Relaxed structures from a DFT study of the Al adatom on Ca-terminated C15 Al2Ca(100)

They can include metastable forms and reference structures, such as a clean host or a free molecule. Learned potentials proposed many of the starting structures, and made any amorphous part.

The clean face (10 Al and 6 Ca atoms), relaxed in r2SCAN with the first 7 atoms held:
16
Lattice="5.6448 0 0 0 5.6448 0 0 0 25" pbc="T T F"
Ca 2.822 0 6.5
Al 0 1.411 7.498
Al 0 4.234 7.498
Ca 2.822 2.822 8.496
Al 1.411 0 9.494
Al 4.234 0 9.494
Ca 0 2.822 10.492
Al 2.822 1.419 11.49
Al 2.822 4.225 11.49
Ca 0 0 12.476
Al 1.421 2.822 13.538
Al 4.224 2.822 13.538
Ca 2.822 0 14.428
Al 0 1.388 15.489
Al 0 4.257 15.489
Ca 2.822 2.822 16.489

A slab (40 Al and 24 Ca atoms), relaxed in r2SCAN with the first 28 atoms held:
64
Lattice="11.2896 0 0 0 11.2896 0 0 0 25" pbc="T T F"
Ca 2.822 0 6.5
Ca 8.467 0 6.5
Ca 2.822 5.645 6.5
Ca 8.467 5.645 6.5
Al 0 1.411 7.498
Al 5.645 1.411 7.498
Al 0 4.234 7.498
Al 5.645 4.234 7.498
Al 0 7.056 7.498
Al 5.645 7.056 7.498
Al 0 9.878 7.498
Al 5.645 9.878 7.498
Ca 2.822 2.822 8.496
Ca 8.467 2.822 8.496
Ca 2.822 8.467 8.496
Ca 8.467 8.467 8.496
Al 1.411 0 9.494
Al 4.234 0 9.494
Al 7.056 0 9.494
Al 9.878 0 9.494
Al 1.411 5.645 9.494
Al 4.234 5.645 9.494
Al 7.056 5.645 9.494
Al 9.878 5.645 9.494
Ca 0 2.822 10.492
Ca 5.645 2.822 10.492
Ca 0 8.467 10.492
Ca 5.645 8.467 10.492
Al 2.822 1.419 11.495
Al 8.467 1.419 11.495
Al 2.822 4.226 11.495
Al 8.467 4.226 11.495
Al 2.822 7.064 11.495
Al 8.467 7.064 11.495
Al 2.822 9.871 11.495
Al 8.467 9.871 11.495
Ca 0 0 12.484
Ca 5.645 0 12.484
Ca 0 5.645 12.484
Ca 5.645 5.645 12.484
Al 1.419 2.822 13.546
Al 4.226 2.822 13.546
Al 7.063 2.822 13.546
Al 9.871 2.822 13.546
Al 1.419 8.467 13.546
Al 4.226 8.467 13.546
Al 7.063 8.467 13.546
Al 9.871 8.467 13.546
Ca 2.822 0 14.437
Ca 8.467 0 14.437
Ca 2.822 5.645 14.437
Ca 8.467 5.645 14.437
Al 0 1.385 15.502
Al 5.645 1.385 15.502
Al 0 4.26 15.502
Al 5.645 4.26 15.502
Al 0 7.03 15.502
Al 5.645 7.03 15.502
Al 0 9.905 15.502
Al 5.645 9.905 15.502
Ca 2.822 2.822 16.496
Ca 8.467 2.822 16.496
Ca 2.822 8.467 16.496
Ca 8.467 8.467 16.496

A slab (41 Al and 24 Ca atoms), relaxed in r2SCAN with the first 28 atoms held:
65
Lattice="11.2896 0 0 0 11.2896 0 0 0 25" pbc="T T F"
Ca 2.822 0 6.5
Ca 8.467 0 6.5
Ca 2.822 5.645 6.5
Ca 8.467 5.645 6.5
Al 0 1.411 7.498
Al 5.645 1.411 7.498
Al 0 4.234 7.498
Al 5.645 4.234 7.498
Al 0 7.056 7.498
Al 5.645 7.056 7.498
Al 0 9.878 7.498
Al 5.645 9.878 7.498
Ca 2.822 2.822 8.496
Ca 8.467 2.822 8.496
Ca 2.822 8.467 8.496
Ca 8.467 8.467 8.496
Al 1.411 0 9.494
Al 4.234 0 9.494
Al 7.056 0 9.494
Al 9.878 0 9.494
Al 1.411 5.645 9.494
Al 4.234 5.645 9.494
Al 7.056 5.645 9.494
Al 9.878 5.645 9.494
Ca 0 2.822 10.492
Ca 5.645 2.822 10.492
Ca 0 8.467 10.492
Ca 5.645 8.467 10.492
Al 2.838 1.425 11.478
Al 8.466 1.418 11.496
Al 2.818 4.227 11.496
Al 8.466 4.227 11.502
Al 2.818 7.063 11.496
Al 8.466 7.063 11.502
Al 2.838 9.865 11.478
Al 8.466 9.872 11.496
Ca 0.01 0 12.452
Ca 5.654 0 12.484
Ca 5.644 5.645 12.485
Ca 11.281 5.645 12.51
Al 1.425 2.821 13.543
Al 4.225 2.82 13.536
Al 9.868 2.786 13.53
Al 1.425 8.469 13.543
Al 4.225 8.47 13.536
Al 9.868 8.504 13.53
Al 7.061 2.824 13.556
Al 7.061 8.466 13.556
Ca 2.83 0 14.396
Ca 8.45 5.645 14.442
Ca 8.464 0 14.459
Ca 2.817 5.645 14.452
Al 0.01 1.341 15.443
Al 0.01 9.949 15.444
Al 5.644 1.389 15.505
Al 0.029 4.125 15.521
Al 5.602 4.254 15.484
Al 5.601 7.036 15.484
Al 0.029 7.165 15.521
Al 5.644 9.9 15.505
Ca 2.834 2.775 16.507
Ca 2.834 8.515 16.507
Ca 8.494 2.894 16.568
Ca 8.494 8.396 16.568
Al 10.059 5.645 17.206

A slab (41 Al and 24 Ca atoms), relaxed in r2SCAN with the first 28 atoms held:
65
Lattice="11.2896 0 0 0 11.2896 0 0 0 25" pbc="T T F"
Ca 2.822 0 6.5
Ca 8.467 0 6.5
Ca 2.822 5.645 6.5
Ca 8.467 5.645 6.5
Al 0 1.411 7.498
Al 5.645 1.411 7.498
Al 0 4.234 7.498
Al 5.645 4.234 7.498
Al 0 7.056 7.498
Al 5.645 7.056 7.498
Al 0 9.878 7.498
Al 5.645 9.878 7.498
Ca 2.822 2.822 8.496
Ca 8.467 2.822 8.496
Ca 2.822 8.467 8.496
Ca 8.467 8.467 8.496
Al 1.411 0 9.494
Al 4.234 0 9.494
Al 7.056 0 9.494
Al 9.878 0 9.494
Al 1.411 5.645 9.494
Al 4.234 5.645 9.494
Al 7.056 5.645 9.494
Al 9.878 5.645 9.494
Ca 0 2.822 10.492
Ca 5.645 2.822 10.492
Ca 0 8.467 10.492
Ca 5.645 8.467 10.492
Al 2.824 1.427 11.497
Al 8.466 1.427 11.497
Al 2.824 4.219 11.498
Al 8.466 4.219 11.497
Al 2.825 7.065 11.49
Al 8.466 7.065 11.49
Al 2.824 9.87 11.49
Al 8.466 9.87 11.49
Ca 0.001 0.011 12.493
Ca 5.645 0.001 12.48
Ca 0.001 5.635 12.492
Ca 5.645 5.644 12.48
Al 1.423 8.468 13.527
Al 4.227 8.468 13.541
Al 7.064 8.468 13.541
Al 9.868 8.467 13.527
Al 1.43 2.823 13.595
Al 4.223 2.823 13.558
Al 7.067 2.823 13.558
Al 9.862 2.823 13.595
Ca 2.825 -0.001 14.433
Ca 2.826 5.648 14.434
Ca 8.466 5.647 14.433
Ca 8.467 11.288 14.433
Al 0.001 7.067 15.449
Al 0.001 9.868 15.45
Al 0.004 1.329 15.546
Al 5.645 1.382 15.479
Al 0.003 4.318 15.544
Al 5.645 4.264 15.479
Al 5.646 7.027 15.497
Al 5.646 9.909 15.497
Ca 2.823 8.469 16.498
Ca 8.468 8.468 16.499
Ca 2.886 2.825 16.602
Ca 8.407 2.824 16.603
Al 0.001 2.826 17.734

A slab (41 Al and 24 Ca atoms), relaxed in r2SCAN with the first 28 atoms held:
65
Lattice="11.2896 0 0 0 11.2896 0 0 0 25" pbc="T T F"
Ca 2.822 0 6.5
Ca 8.467 0 6.5
Ca 2.822 5.645 6.5
Ca 8.467 5.645 6.5
Al 0 1.411 7.498
Al 5.645 1.411 7.498
Al 0 4.234 7.498
Al 5.645 4.234 7.498
Al 0 7.056 7.498
Al 5.645 7.056 7.498
Al 0 9.878 7.498
Al 5.645 9.878 7.498
Ca 2.822 2.822 8.496
Ca 8.467 2.822 8.496
Ca 2.822 8.467 8.496
Ca 8.467 8.467 8.496
Al 1.411 0 9.494
Al 4.234 0 9.494
Al 7.056 0 9.494
Al 9.878 0 9.494
Al 1.411 5.645 9.494
Al 4.234 5.645 9.494
Al 7.056 5.645 9.494
Al 9.878 5.645 9.494
Ca 0 2.822 10.492
Ca 5.645 2.822 10.492
Ca 0 8.467 10.492
Ca 5.645 8.467 10.492
Al 8.463 1.421 11.466
Al 8.463 4.223 11.465
Al 2.818 7.051 11.524
Al 8.477 7.069 11.467
Al 2.819 9.883 11.524
Al 8.477 9.866 11.467
Al 2.824 1.421 11.551
Al 2.824 4.224 11.551
Ca 0.018 0.002 12.484
Ca 0.018 5.642 12.483
Ca 5.633 5.663 12.457
Ca 5.633 11.271 12.457
Al 4.307 2.822 13.494
Al 7.088 2.822 13.486
Al 9.829 2.822 13.496
Al 1.435 8.467 13.545
Al 4.21 8.467 13.537
Al 7.059 8.467 13.533
Al 9.877 8.467 13.515
Al 1.405 2.823 13.712
Ca 8.444 5.665 14.376
Ca 8.444 11.269 14.376
Ca 2.834 0.135 14.635
Ca 2.835 5.51 14.635
Al 5.8 1.304 15.447
Al 11.091 1.296 15.414
Al 5.801 4.341 15.448
Al 11.092 4.349 15.413
Al 0.009 7.06 15.47
Al 5.653 7.063 15.454
Al 0.009 9.874 15.471
Al 5.653 9.872 15.453
Al 3.824 2.822 16.165
Ca 8.474 2.822 16.49
Ca 2.832 8.468 16.479
Ca 8.468 8.467 16.464
Ca 1.233 2.825 17.575
